Relaxed structures: amorphous Sb30Ge15As5Se50

A learned potential made each cell by melting and quenching, and DFT then relaxed it at 0 K.

A cell of the glass, with its volume free (As5Ge15Sb29Se49), relaxed in r2SCAN+rVV10:
98
Lattice="14.4017 0 0 0 14.4017 0 0 0 14.4017" pbc="T T T"
Ge 2.428 3.877 0.199
Se 3.565 1.801 0.301
Se 0.052 6.833 0.315
Se 12.854 13.63 0.294
Se 9.337 11.212 0.374
Se 0.312 2.846 0.464
Se 9.681 1.442 0.678
Ge 13.369 4.768 0.871
Se 4.133 12.588 0.962
Se 7.103 7.6 1.054
Se 0.768 10.897 1.271
Sb 0.956 13.531 1.301
Sb 11.61 10.438 1.37
Ge 3.096 10.453 1.359
Se 6.851 3.968 1.485
Ge 11.385 0.261 1.832
Se 11.007 7.898 1.771
Se 3.075 5.363 1.896
Sb 6.407 9.922 2.025
Sb 13.37 7.625 2.698
Sb 9.749 2.994 2.867
Ge 4.856 4.061 2.874
Se 12.208 2.01 3.202
Se 13.054 5.103 3.195
Se 4.059 9.307 3.203
Se 10.572 12.953 3.349
Sb 4.747 1.459 3.473
Se 8.264 9.472 3.805
Se 0.776 13.655 3.847
Sb 8.349 0.822 4.236
Se 5.638 5.842 4.291
Sb 2.129 1.467 4.611
Se 5.817 12.336 4.632
Se 11.297 9.447 5.382
Sb 11.873 13.869 5.381
Ge 7.181 10.593 5.562
Sb 3.443 11.757 5.565
Sb 6.48 2.49 5.659
Se 10.064 4.342 6.02
Se 2.366 7.457 6.083
Se 9.734 0.603 6.42
Se 13.904 2.93 6.357
Sb 4.438 5.976 6.62
Se 3.304 3.572 6.728
Se 6.034 8.87 6.717
Sb 3.318 0.004 6.826
Se 12.953 6.464 6.885
Se 14.304 11.072 6.911
Sb 11.609 11.436 7.036
As 6.005 0.314 7.118
Ge 12.079 4.249 7.237
Se 8.557 11.67 7.184
Sb 10.652 7.702 7.254
Ge 8.41 3.379 7.657
Ge 4.339 10.281 7.695
Sb 1.122 4.187 7.987
Sb 0.248 14.102 8.084
Ge 2.447 8.644 8.216
Sb 14.151 9.118 8.652
Se 7.389 5.356 8.813
Se 12.16 14.328 8.804
Se 5.946 1.753 9.099
Se 11.32 9.183 9.28
Se 5.56 11.625 9.348
Sb 7.872 10.326 9.354
As 0.911 1.92 9.622
Ge 11.569 3.563 9.589
Se 3.232 6.826 9.631
As 9.474 2.382 9.722
Sb 1.739 12.315 9.845
Sb 4.275 0.142 10.123
Se 10.891 5.817 10.256
Sb 10.137 11.878 10.509
Se 14.112 6.032 10.8
Se 0.089 10.584 10.811
Sb 8.515 4.594 10.992
Sb 13.408 2.685 11.355
Sb 12.494 14.218 11.43
As 2.457 1.526 11.531
Se 5.941 7.022 11.676
Sb 1.78 7.169 11.801
Sb 4.218 10.174 11.91
Se 9.937 14.075 11.981
Se 6.001 3.319 12.134
As 1.577 13.673 12.197
Se 9.366 8.125 12.273
Se 5.64 13.92 12.281
Se 2.906 4.814 12.38
Sb 12.168 6.731 12.492
Ge 10.205 10.36 12.696
Se 6.667 10.59 12.745
Ge 3.745 12.628 12.977
Ge 7.18 8.31 13.202
Se 12.498 10.129 13.318
Ge 5.288 5.389 13.441
Se 11.514 4.515 13.802
Se 3.63 8.864 14.107
Sb 6.188 1.914 14.315

A cell of the glass, with its volume free (As5Ge15Sb31Se51), relaxed in r2SCAN+rVV10:
102
Lattice="14.5187 0 0 0 14.5187 0 0 0 14.5187" pbc="T T T"
Se 11.804 4.298 0.031
Se 2.919 5.249 0.073
Se 0.344 11.115 0.066
Se 0.702 2.204 0.212
Se 10.819 8.883 0.325
Se 5.266 0.328 0.514
Sb 11.858 1.725 0.544
Se 8.822 11.916 0.901
As 9.267 1.113 1.048
Sb 5.627 2.948 1.027
Se 3.245 8.862 1.211
Se 6.2 6.423 1.267
Sb 0.571 8.877 1.404
Sb 7.732 9.541 1.405
Sb 0.839 14.362 1.48
Ge 1.69 3.846 1.555
Ge 3.859 6.614 1.841
Ge 12.556 4.547 2.279
Se 12.516 11.928 2.384
Sb 4.165 12.347 2.371
Se 0.26 5.461 2.558
Se 9.246 5.829 2.807
Sb 10.781 10.044 2.828
Se 12.565 2.275 3.035
Se 5.812 10.371 3.131
Se 3.035 2.856 3.211
Se 6.577 2.856 3.409
Se 12.611 8.25 3.441
Sb 9.132 2.203 3.464
Ge 11.397 6.177 3.729
Se 2.207 11.832 4.049
Se 5.132 14.14 4.028
As 3.796 6.444 4.342
Sb 7.414 6.913 4.32
Se 9.004 14.194 4.291
Sb 1.973 14.473 4.269
Sb 1.905 8.264 4.659
Sb 13.544 11.418 4.734
Sb 2.091 4.481 5.161
Se 13.876 14.043 5.224
Sb 7.124 10.908 5.449
Se 12.574 5.354 5.6
Se 9.547 8.227 5.841
Se 11.193 11.249 5.791
As 5.547 12.967 6.119
Se 7.468 5.099 6.178
Sb 7.572 0.355 6.307
Se 5.646 8.92 6.293
Se 0.886 7.016 6.73
Se 3.957 3.492 6.797
Se 10.541 2.682 6.985
Sb 3.257 10.038 7.019
Se 0.255 2.391 7.248
Ge 9.375 6.248 7.157
Sb 11.879 9.181 7.283
Ge 11.418 4.838 7.688
Se 0.314 11.231 7.686
Se 2.582 14.181 7.685
Sb 14.515 14.053 7.87
Ge 2.501 2.067 8.025
Se 9.307 13.816 8.019
As 2.609 7.716 8.297
Sb 5.811 6.647 8.381
Se 6.976 11.091 8.494
Sb 14.104 4.531 8.928
Se 8.342 7.47 9.043
Se 5.906 0.363 9.303
Sb 9.564 2.098 9.313
Se 10.728 10.337 9.352
Ge 7.533 13.173 9.492
Sb 4.639 10.742 9.651
Se 13.491 7.242 9.895
Se 6.279 4.595 10.041
Ge 0.077 10.69 9.977
Ge 1.084 8.458 10.127
Se 11.693 0.96 10.294
Se 5.118 8.294 10.408
Ge 2.364 2.574 10.451
Se 10.272 4.415 10.599
Se 1.747 4.825 10.605
Ge 8.279 5.636 10.667
Se 0.567 1.086 11.029
Ge 12.373 10.399 11.097
Se 1.569 12.162 11.063
Sb 13.198 2.872 11.207
Sb 8.225 10.124 11.75
Se 8.052 12.794 11.768
Sb 5.621 0.433 11.961
Se 4.144 2.634 11.978
Se 7.717 2.007 12.098
Sb 12.294 7.93 12.206
As 2.212 8.274 12.317
Se 11.724 12.113 12.65
Se 8.387 6.749 12.757
Ge 1.982 10.72 12.934
Sb 5.81 6.934 13.168
Sb 0.19 7.123 13.605
Sb 6.065 9.74 13.618
Ge 9.995 10.782 13.642
Se 3.911 12.024 13.608
Sb 2.858 14.441 13.915
Sb 8.252 3.208 14.328

A cell of the glass, with its volume free (As5Ge15Sb29Se49), relaxed in r2SCAN+rVV10:
98
Lattice="14.3858 0 0 0 14.3858 0 0 0 14.3858" pbc="T T T"
Se 11.974 6.478 0.073
Ge 11.377 0.669 0.488
Ge 1.596 5.62 0.586
Se 5.233 12.966 0.715
Sb 5.755 10.403 0.839
Sb 1.952 11.201 0.895
Se 9.567 13.516 0.859
Se 14.089 9.816 1.02
Se 6.915 1.954 1.109
Se 11 2.936 1.132
Se 9.249 9.459 1.099
Se 0.308 1.983 1.196
Sb 11.434 11.739 1.616
Se 13.048 13.815 1.62
Sb 3.604 4.345 1.783
Ge 8.592 5.325 2.041
Se 3.608 9.527 2.018
Sb 0.002 7.437 2.097
Sb 6.605 14.185 2.539
As 6.832 6.911 2.618
Sb 11.19 5.532 2.859
Ge 7.798 3.179 2.992
Sb 1.727 2.716 3.235
Ge 8.38 8.66 3.171
Se 0.182 4.753 3.632
Se 4.699 0.959 3.832
Sb 9.868 1.764 4.03
Se 0.223 12.172 4.137
Se 1.312 8.211 4.232
Se 10.794 11.83 4.215
Se 7.081 10.317 4.261
As 10.334 7.73 4.354
Se 6.215 3.802 4.717
Se 13.275 1.644 4.842
Ge 6.788 6.111 4.919
Se 10.51 4.079 5.042
Ge 14.292 9.94 5.014
Se 4.007 11.81 4.991
Sb 11.566 9.817 5.6
Sb 7.805 13.213 5.798
Se 4.913 7.201 5.91
Ge 1.864 12.3 5.853
Sb 13.656 3.978 6.025
Sb 4.965 14.021 6.043
Se 8.778 1.19 6.338
Sb 9.047 6.485 6.39
Sb 6.001 9.432 6.611
Se 1.785 0.107 6.775
Se 1.814 3.974 6.753
Sb 13.511 0.191 6.944
Se 1.197 10.332 7.04
Se 8.296 8.65 7.585
Se 12.067 6.799 7.77
Se 7.352 12.484 8.286
Se 5.863 1.669 8.403
Sb 9.82 11.55 8.376
Se 13.205 2.295 8.561
Se 9.556 3.735 8.562
As 5.863 5.48 8.908
Se 12.83 10.607 8.912
Sb 1.34 3.016 9.112
Sb 13.922 8.13 9.091
Se 3.887 12.456 9.222
Se 11.015 13.632 9.442
Se 3.151 7.984 9.64
Ge 5.619 7.954 9.595
Sb 11.315 5.249 9.812
Sb 7.857 1.034 9.912
Ge 7.913 4.761 10.022
Se 0.408 14.129 10.22
Sb 4.316 0.492 10.286
As 4.263 4.184 10.258
Se 0.467 5.286 10.338
Se 9.268 6.64 10.658
Se 9.381 10.336 10.674
Ge 2.044 12.494 10.71
Ge 2.715 6.011 10.791
Ge 11.76 10.098 10.957
Se 0.979 10.479 11.219
Se 12.718 7.957 11.434
Se 7.679 3.06 11.689
Se 6.376 14.147 11.67
Sb 10.281 13.168 11.912
Se 6.195 7.995 12.022
As 1.655 2.771 12.407
Sb 5.137 10.37 12.357
Se 11.682 0.963 12.519
Se 12.252 11.63 12.702
Se 2.973 13.473 12.697
Sb 0.584 0.326 12.806
Sb 5.272 4.436 12.752
Sb 2.479 9.471 13.064
Se 3.189 6.33 13.191
Ge 11.928 4.163 13.416
Sb 9.735 7.594 13.572
Ge 0.092 3.839 14.019
Sb 3.77 2.35 14.066
Se 8.424 5.436 14.052

A cell of the glass, with its volume free (As5Ge15Sb31Se51), relaxed in r2SCAN+rVV10:
102
Lattice="14.4066 0 0 0 14.4066 0 0 0 14.4066" pbc="T T T"
Se 7.676 9.341 0
Se 5.703 12.618 0.145
Se 12.607 4.253 0.176
Se 13.718 10.784 0.296
Se 9.398 12.904 0.411
Se 5.164 1.987 0.632
Sb 11.098 8.738 0.554
Se 1.951 4.342 0.696
Se 9.494 6.581 0.961
Sb 3.769 11.084 0.996
Ge 7.528 11.426 1.272
Sb 12.665 12.88 1.418
Ge 7.445 3.079 1.546
Sb 2.48 6.805 1.512
Se 5.994 5.943 1.681
Sb 2.808 1.009 1.994
As 12.934 7.412 2.121
Sb 7.596 7.979 2.231
Ge 9.437 14.101 2.463
Se 7.252 0.699 2.725
Sb 11.259 5.369 2.745
Se 10.406 10.017 2.719
Se 11.053 1.403 2.846
Se 0.169 14.309 2.831
Se 4.981 9.753 2.96
Se 0.877 10.407 3.294
Se 3.692 13.32 3.368
As 0.906 6.75 3.658
Se 4.314 3.604 3.982
Ge 6.053 5.306 4.028
Ge 1.446 12.593 3.958
Se 8.238 4.047 4.142
Sb 1.135 4.1 4.126
Sb 6.673 11.588 4.056
Sb 12.096 8.782 4.286
Se 9.721 12.882 4.484
Se 12.95 3.847 4.618
Se 10.464 6.77 4.944
Sb 7.639 1.736 5.152
Sb 2.248 8.611 5.163
Se 8.166 9.793 5.238
Sb 10.5 0.852 5.348
Ge 5.902 7.459 5.46
Se 13.058 12.05 6.166
Ge 0.866 12.918 6.328
Ge 12.358 5.554 6.408
Se 3.807 6.655 6.473
Sb 4.08 3.849 6.604
Se 5.829 12.227 6.576
Se 1.485 3.991 6.667
Se 0.179 8.471 6.773
Se 4.234 1.075 6.96
Se 10.831 3.801 7.319
Se 7.53 6.922 7.32
Se 2.223 11.254 7.389
Sb 7.107 10.242 7.646
Sb 0.782 0.814 7.89
Se 7.552 2.423 8.3
Se 10.153 11.848 8.375
Se 12.664 0.579 8.554
Se 11.711 8.62 8.649
Sb 4.539 9.11 8.704
Sb 12.754 12.419 8.711
Sb 3.842 12.915 8.653
As 6.079 5.674 8.778
Sb 1.443 7.609 8.887
Ge 5.304 1.814 8.962
Ge 10.421 4.672 9.463
Se 14.104 5.71 9.488
Sb 7.819 13.326 9.57
Ge 7.917 4.346 9.736
Se 3.897 3.502 9.861
Ge 11.952 6.623 9.934
Se 1.718 13.91 9.909
Ge 10.346 10.044 9.978
Se 8.277 9.064 10.584
Se 5.635 0.182 10.701
Sb 1.22 10.01 10.738
Sb 5.53 7.4 10.782
Sb 4.372 11.029 10.804
Se 9.546 0.265 11.005
Se 11.473 3.193 11.04
Se 3.13 6.437 11.501
Sb 7.256 11.275 11.654
Sb 3.048 1.836 11.941
Se 0.525 2.535 11.888
Se 7.336 3.743 11.985
Se 13.891 13.333 11.965
Se 11.001 10.928 12.061
Se 11.996 7.131 12.261
Ge 13.438 10.992 12.272
Sb 7.831 1.182 12.667
Ge 2.219 8.396 12.655
Sb 14.158 5.629 12.883
Sb 10.375 4.415 13.061
As 12.444 14.382 13.558
Sb 4.112 3.978 13.667
Se 4.273 9.072 13.704
Se 2.153 14.329 14.108
Sb 0.052 1.617 14.299
As 0.539 7.784 14.35
Se 9.663 2.179 14.365

A cell of the glass, with its volume free (As5Ge15Sb29Se49), relaxed in r2SCAN+rVV10:
98
Lattice="14.2477 0 0 0 14.2477 0 0 0 14.2477" pbc="T T T"
Se 8.673 11.525 0.08
Ge 10.297 5.893 0.438
As 12.098 13.932 0.406
Se 3.336 14.22 0.394
Se 8.446 4.469 0.475
Se 9.616 8.135 0.633
Se 2.715 4.026 0.671
Sb 3.328 8.322 0.83
Se 6.161 2.231 0.977
Ge 3.832 2.049 1.34
Se 0.649 6.599 1.347
Sb 0.079 0.827 1.46
Sb 7.185 13.04 1.6
Ge 14.243 8.811 1.713
Se 1.845 10.31 1.79
Sb 10.098 2.927 1.948
Se 5.175 11.309 1.86
Sb 11.338 11.904 2.003
Se 11.572 5.076 2.257
Se 6.08 7.483 2.475
Sb 8.716 7.59 3.033
Se 12.85 1.862 3.456
As 13.58 12.442 3.471
Se 9.943 13.577 3.548
Se 3.098 2.143 3.598
Se 12.835 8.563 3.62
Se 8.391 10.093 3.586
Ge 5.967 9.7 3.791
Sb 2.831 13.79 3.877
Sb 6.48 2.22 4.304
Se 7.421 4.618 4.525
Sb 4.779 6.03 4.478
Se 2.852 7.912 4.549
Ge 12.074 14.075 4.527
Ge 13.126 10.543 4.894
Se 4.999 13.068 5.137
Sb 8.929 1.577 5.607
Se 13.643 5.436 5.551
Sb 11.339 4.245 5.762
Se 10.943 10.645 5.85
Se 1.64 14.17 6.137
Sb 0.937 3.486 6.203
Se 10.014 6.4 6.318
Se 6.015 7.318 6.339
Sb 4.234 9.238 6.323
Se 0.633 10.485 6.48
Sb 7.886 13.358 6.667
Se 5.332 2.456 6.762
Se 12.11 0.259 6.861
Ge 7.622 3.659 7.119
Se 2.663 5.257 7.064
Ge 11.742 7.716 7.421
Sb 3.404 12.655 7.367
Sb 0.466 8.108 7.584
Ge 6.316 0.711 8.166
Sb 11.633 11.337 8.238
Se 6.139 10.759 8.369
Sb 10.031 13.695 8.541
Se 14.237 2.795 8.605
Sb 11.751 3.48 8.609
Se 2.855 8.707 8.631
As 10.22 9.131 8.886
Se 0.851 12.905 9.036
Ge 7.869 7.959 9.128
Sb 3.312 3.781 9.186
Se 12.57 5.925 9.25
Se 5.56 5.14 9.317
Se 4.342 14.212 9.266
Se 7.699 2.041 9.568
Se 8.881 5.825 10.169
Sb 13.881 8.891 10.352
Ge 6.605 10.8 10.644
Se 8.067 12.733 10.6
Sb 1.701 11.008 10.668
Se 12.463 0.393 10.905
Ge 10.934 6.577 10.936
Sb 4.323 7.141 10.923
Sb 0.84 0.326 11.072
As 2.218 5.45 11.073
As 11.244 9.013 11.088
Ge 6.677 3.717 11.221
Se 7.595 8.813 11.456
Se 4.513 2.452 11.758
Se 4.877 11.357 12.26
Sb 12.125 12.534 12.371
Ge 9.395 13.081 12.594
Se 2.415 8.676 12.65
Se 0.937 12.525 12.71
Ge 3.666 4.425 12.782
Se 11.767 5.344 12.829
Sb 0.177 7.229 12.913
Se 5.387 6.047 13.121
Se 8.666 1.001 13.192
Sb 5.918 0.113 13.615
Sb 11.265 2.158 13.642
Se 13.892 2.682 14.046
Se 13.042 9.31 13.962
Sb 5.771 9.699 14.111

A cell of the glass, with its volume free (As5Ge15Sb31Se51), relaxed in r2SCAN+rVV10:
102
Lattice="14.4223 0 0 0 14.4223 0 0 0 14.4223" pbc="T T T"
Se 5.027 10.854 0.05
Se 0.508 13.547 0.102
Sb 9.532 7.211 0.173
Se 13.711 7.14 0.26
Se 3.198 5.495 0.545
Sb 13.113 4.679 0.891
Sb 2.581 10.629 1.147
As 2.452 13.277 1.487
Ge 5.317 3.383 1.651
Se 9.604 14.281 1.679
Se 8.083 8.571 1.826
Se 13.949 10.374 1.79
Sb 8.025 12.248 1.884
Sb 12.066 13.509 1.866
Se 2.173 1.963 2.062
Sb 4.441 7.151 2.123
Sb 10.683 5.533 2.338
Se 12.499 1.614 2.371
Sb 14.071 7.813 2.716
Se 0.354 4.886 2.863
Se 6.152 5.445 2.86
Sb 9.87 10.149 2.909
Se 7.148 2.122 3.067
Ge 5.383 0.251 3.723
Ge 0.263 2.517 3.705
Se 11.653 7.526 3.684
Se 5.776 10.006 3.706
Ge 3.492 10.688 3.709
Ge 14.118 11.381 3.945
Sb 1.208 13.582 3.857
Se 2.679 6.904 4.252
Se 11.961 12.399 4.356
Se 7.53 13.4 4.383
Sb 10.614 2.038 4.706
Se 11.762 4.278 4.872
Se 2.88 3.444 4.98
Se 3.314 12.64 5.065
Se 8.409 6.022 5.321
Ge 2.437 9.129 5.278
Ge 6.978 11.291 5.333
Se 8.966 9.981 5.4
Sb 6.71 3.305 5.457
Se 0.095 9.708 5.642
As 5.441 0.988 6.211
Sb 6.236 7.325 6.16
Sb 12.619 0.849 6.438
Sb 2.727 5.502 6.677
Ge 3.263 1.852 6.75
Se 8.745 2.517 6.907
Se 1.593 0.245 7.176
Sb 9.919 5.273 7.283
Se 3.397 8.716 7.327
Se 9.648 12.936 7.278
Se 5.864 11.506 7.397
Sb 13.64 3.316 7.493
Se 5.175 5.303 7.499
Se 11.516 7.545 7.608
Sb 11.605 11.312 7.703
Sb 6.729 13.857 8.243
Se 7.278 8.246 8.311
Sb 10.818 0.462 8.624
Se 3.005 3.188 8.748
Sb 0.871 1.704 9.294
Se 11.74 3.83 9.254
Sb 2.635 11.324 9.281
Se 12.803 13.15 9.311
Sb 7.868 5.939 9.359
Se 0.652 9.599 9.591
Se 4.581 14.26 9.64
Sb 0.245 6.139 9.83
Ge 11.246 7.957 9.867
As 10.752 10.354 10.069
As 4.912 10.369 10.447
Sb 2.873 7.226 10.496
Sb 8.187 10.261 10.917
Se 7.708 12.858 10.872
Se 8.536 2.173 10.99
Se 9.379 7.108 11.08
Se 3.908 4.89 11.326
Ge 12.643 3.456 11.421
Se 13.044 7.428 11.403
Ge 12.398 11.701 11.433
Ge 5.259 12.68 11.396
Se 0.495 4.14 11.553
Se 1.818 12.382 11.574
Se 12.366 1.175 12.053
Sb 6.164 2.2 12.181
Sb 0.5 10.163 12.152
Se 3.071 1.437 12.622
Ge 4.379 9.414 12.668
Se 10.988 4.449 12.798
As 2.284 8.211 12.913
Se 10.809 12.886 12.878
Se 6.1 7.702 13.033
Sb 10.056 1.961 13.078
Ge 4.899 5.685 13.282
Sb 9.247 10.957 13.605
Ge 4.272 13.777 13.575
Se 6.734 4.205 13.905
Se 6.513 0.49 14.043
Se 11.141 9.223 13.982
Sb 1.021 1.698 14.2
